Relaxed structures: P-3m1 CaI2(0001) on P63mc CdSe(0001)A

4 cells of CaI2(0001) on 4 of CdSe(0001)A, with [1-210] along [11-20]; the film is strained by −3.2% and −3.2% in the plane and +2.8% along its normal. The learned potential PET-MAD placed the film on the substrate, for up to three pairs of terminations. DFT then relaxed up to 6 Å on each side of the interface, with the rest of the substrate held and the rest of the film rigid, and the same atoms of each slab alone.

The interface (12 Ca, 28 Cd, 24 I and 28 Se atoms), relaxed in r2SCAN+rVV10:
92
Lattice="8.6569 0 0 -4.3285 7.4971 0 0 0 57.6" pbc="T T F"
Cd 6.493 3.735 6.981
Se 2.168 1.248 7.775
Se 6.497 1.343 8.01
Se -0.092 4.949 7.996
Se 4.42 4.94 8.015
Cd 2.167 6.235 8.676
Cd 0.19 2.4 8.978
Cd 4.155 2.378 8.98
Cd -2.165 6.456 8.979
Se 2.164 6.247 11.395
Se 0.008 2.495 11.598
Se 4.32 2.494 11.6
Se -2.165 6.257 11.6
Cd 2.164 1.25 12.405
Cd 6.493 1.25 12.405
Cd 0 4.998 12.405
Cd 4.329 4.998 12.405
Se 2.164 1.25 15.057
Se 6.493 1.25 15.057
Se 0 4.998 15.057
Se 4.329 4.998 15.057
Cd 0 2.499 15.929
Cd 4.329 2.499 15.929
Cd -2.164 6.248 15.929
Cd 2.164 6.248 15.929
Se 0 2.499 18.582
Se 4.329 2.499 18.582
Se -2.164 6.248 18.582
Se 2.164 6.248 18.582
Cd 2.164 1.25 19.453
Cd 6.493 1.25 19.453
Cd 0 4.998 19.453
Cd 4.329 4.998 19.453
Se 2.164 1.25 22.106
Se 6.493 1.25 22.106
Se 0 4.998 22.106
Se 4.329 4.998 22.106
Cd 0 2.499 22.978
Cd 4.329 2.499 22.978
Cd -2.164 6.248 22.978
Cd 2.164 6.248 22.978
Se -0.027 2.504 25.64
Se 4.339 2.506 25.64
Se -2.176 6.22 25.64
Se 2.152 6.243 25.578
Cd 2.155 1.244 26.466
Cd 6.482 1.195 26.548
Cd 0.03 5.018 26.547
Cd 4.27 5.02 26.548
Se 2.163 1.24 29.146
Se 6.491 0.99 29.186
Cd -0.156 2.58 29.229
Cd 4.485 2.59 29.232
Se 0.212 5.115 29.185
Se 4.085 5.126 29.185
Cd -2.176 6.053 29.231
I 2.142 6.248 32.648
I -0.017 2.495 32.671
I 4.3 2.495 32.671
I -2.187 6.254 32.67
Ca 2.141 1.249 34.516
Ca 6.47 1.226 34.489
Ca -0.002 5.009 34.488
Ca 4.285 5.009 34.488
I 4.305 0 36.34
I 8.635 0 36.341
I 2.142 3.748 36.34
I 6.47 3.749 36.305
I -0.023 2.498 39.79
I 4.305 2.498 39.79
I -2.187 6.247 39.79
I 2.141 6.247 39.79
Ca 2.141 1.249 41.634
Ca 6.47 1.249 41.634
Ca -0.023 4.997 41.634
Ca 4.305 4.997 41.634
I 4.305 -0.001 43.477
I 8.634 -0.001 43.477
I 2.141 3.748 43.477
I 6.47 3.748 43.477
I -0.023 2.496 46.958
I 4.305 2.496 46.958
I -2.188 6.245 46.958
I 2.141 6.245 46.958
Ca 2.143 1.245 48.796
Ca 6.471 1.245 48.796
Ca -0.021 4.994 48.796
Ca 4.307 4.994 48.796
I 2.142 3.746 50.628
I 6.471 3.746 50.628
I -0.022 7.494 50.628
I 4.307 7.494 50.628

The strained slab of P-3m1 CaI2(0001) alone (12 Ca and 24 I atoms), relaxed in r2SCAN+rVV10:
36
Lattice="8.6569 0 0 -4.3285 7.4971 0 0 0 32" pbc="T T F"
I -0.029 2.495 7.008
I 4.301 2.498 7.01
I -2.19 6.246 7.007
I 2.136 6.24 7.009
Ca 2.138 1.247 8.842
Ca 6.465 1.246 8.841
Ca -0.027 4.995 8.845
Ca 4.303 4.997 8.846
I 4.3 -0.001 10.682
I 8.632 0 10.68
I 2.139 3.747 10.681
I 6.466 3.748 10.681
I -0.027 2.498 14.154
I 4.302 2.498 14.154
I -2.191 6.246 14.154
I 2.137 6.246 14.154
Ca 2.137 1.248 15.998
Ca 6.466 1.248 15.998
Ca -0.027 4.997 15.998
Ca 4.301 4.997 15.998
I 2.137 3.747 17.842
I 6.466 3.747 17.842
I -0.027 7.496 17.842
I 4.301 7.496 17.842
I -0.027 2.496 21.322
I 4.301 2.496 21.322
I -2.191 6.244 21.322
I 2.137 6.244 21.322
Ca 2.139 1.244 23.161
Ca 6.467 1.244 23.161
Ca -0.025 4.993 23.161
Ca 4.303 4.993 23.161
I 2.139 3.745 24.993
I 6.467 3.745 24.993
I -0.026 7.493 24.993
I 4.303 7.493 24.993

The interface (12 Ca, 28 Cd, 24 I and 28 Se atoms), relaxed in r2SCAN+rVV10:
92
Lattice="8.6569 0 0 -4.3285 7.4971 0 0 0 60.48" pbc="T T F"
Se 2.164 1.189 7.914
Se -0.056 5.033 7.917
Se 4.388 5.036 7.919
Cd 0.44 2.755 8.999
Cd 3.894 2.754 8.993
Cd 2.164 5.75 8.992
Cd -2.161 6.254 9.003
Se -0.002 2.505 11.591
Se 4.327 2.504 11.589
Se 2.164 6.253 11.587
Se -2.165 6.254 11.661
Cd 2.163 1.253 12.481
Cd 6.491 1.254 12.475
Cd -0.002 5.006 12.48
Cd 4.331 5.004 12.48
Se 2.164 1.25 15.13
Se 6.493 1.25 15.13
Se 0 4.998 15.13
Se 4.329 4.998 15.13
Cd 0 2.499 16.002
Cd 4.329 2.499 16.002
Cd -2.164 6.248 16.002
Cd 2.164 6.248 16.002
Se 0 2.499 18.654
Se 4.329 2.499 18.654
Se -2.164 6.248 18.654
Se 2.164 6.248 18.654
Cd 2.164 1.25 19.526
Cd 6.493 1.25 19.526
Cd 0 4.998 19.526
Cd 4.329 4.998 19.526
Se 2.164 1.25 22.179
Se 6.493 1.25 22.179
Se 0 4.998 22.179
Se 4.329 4.998 22.179
Cd 0 2.499 23.05
Cd 4.329 2.499 23.05
Cd -2.164 6.248 23.05
Cd 2.164 6.248 23.05
Se 0 2.499 25.703
Se 4.329 2.499 25.703
Se -2.164 6.248 25.703
Se 2.164 6.248 25.703
Cd 2.145 1.238 26.473
Cd 6.513 1.239 26.471
Cd 4.328 5.02 26.474
Cd 0.003 5 26.886
Se 2.157 1.232 29.092
Se 6.512 1.23 29.09
Se 4.337 5.011 29.093
Cd 4.336 2.494 29.28
Se 0.002 4.992 29.733
Cd 0.005 2.26 30.32
Cd -2.369 6.362 30.336
Cd 2.375 6.35 30.319
Se -4.325 7.491 31.838
I 4.368 2.507 34.584
I 0.045 2.579 34.604
I -2.06 6.22 34.599
I 2.139 6.211 34.612
Ca 0.04 0.006 36.335
Ca 4.369 0.002 36.463
Ca -2.118 3.756 36.46
Ca 2.203 3.755 36.473
I 2.173 1.234 38.249
I 6.566 1.239 38.246
I 4.374 5.041 38.248
I 0.039 5.005 38.308
I 0.07 2.514 41.728
I 4.399 2.514 41.728
I -2.094 6.262 41.728
I 2.235 6.262 41.728
Ca 0.07 0.015 43.572
Ca 4.399 0.015 43.572
Ca -2.094 3.763 43.572
Ca 2.234 3.763 43.572
I 2.235 1.264 45.415
I 6.563 1.264 45.415
I 0.07 5.013 45.415
I 4.399 5.013 45.415
I 0.069 2.513 48.896
I 4.397 2.513 48.896
I -2.096 6.261 48.896
I 2.233 6.261 48.896
Ca 0.068 0.011 50.734
Ca 4.397 0.011 50.734
Ca -2.096 3.76 50.734
Ca 2.232 3.76 50.734
I 2.233 1.262 52.566
I 6.562 1.262 52.566
I 0.069 5.011 52.566
I 4.397 5.011 52.566
